Relaxed structures: I41/amd TaBO4(110) on P63mc BeO(10-10)

1 cell of TaBO4(110) on 2 of BeO(10-10), with [1-11] along [1-21-3]; the film is strained by −0.5% and −2.0% in the plane and +1.3% along its normal. The learned potential PET-MAD placed the film on the substrate, for up to three pairs of terminations. DFT then relaxed up to 6 Å on each side of the interface, with the rest of the substrate held and the rest of the film rigid, and the same atoms of each slab alone.

The strained slab of I41/amd TaBO4(110) alone (8 B, 32 O and 8 Ta atoms), relaxed in r2SCAN+rVV10:
48
Lattice="2.6887 4.3662 0 -2.6887 4.3662 0 0 0 30.72" pbc="T T F"
O 0.924 7.011 6.535
O 0.597 3.474 6.885
B -0.694 3.168 7.274
Ta -0.532 7.126 7.857
O 0.73 1.552 8.31
O -1.199 3.451 8.546
O 0.177 5.7 9.147
O 1.954 4.064 9.23
Ta -1.569 4.896 9.933
B 1.08 4.954 9.991
O -0.628 1.358 10.709
O 0.156 4.183 10.797
O -2.001 3.505 11.379
O -1.183 6.322 11.364
Ta -0.242 2.724 12.167
B -0.242 7.092 12.179
O 1.496 3.489 12.975
O 0.707 6.326 12.973
O 0.151 1.304 13.587
O -0.637 4.143 13.588
B -1.587 4.907 14.385
Ta 1.102 4.909 14.396
O -2.514 4.107 15.179
O -0.661 5.71 15.177
O -1.168 1.925 15.827
O 0.685 3.528 15.83
B -0.242 2.726 16.623
Ta -0.242 7.091 16.611
O 0.707 1.96 17.417
O -1.193 3.489 17.419
O 2.051 4.143 18.032
O 0.151 5.67 18.031
Ta -1.586 4.909 18.84
B 1.101 4.907 18.829
O -0.654 1.327 19.625
O 0.168 4.123 19.625
O -1.992 3.504 20.255
O -1.179 6.311 20.258
B -0.24 7.092 21.029
Ta -0.241 2.727 21.066
O 1.522 3.543 21.815
O 0.687 6.28 21.82
O -0.713 4.016 22.547
O 0.232 1.451 22.566
Ta 1.107 4.909 23.184
B -1.583 4.907 23.447
O 2.649 4.338 24.182
O -0.435 5.463 24.191
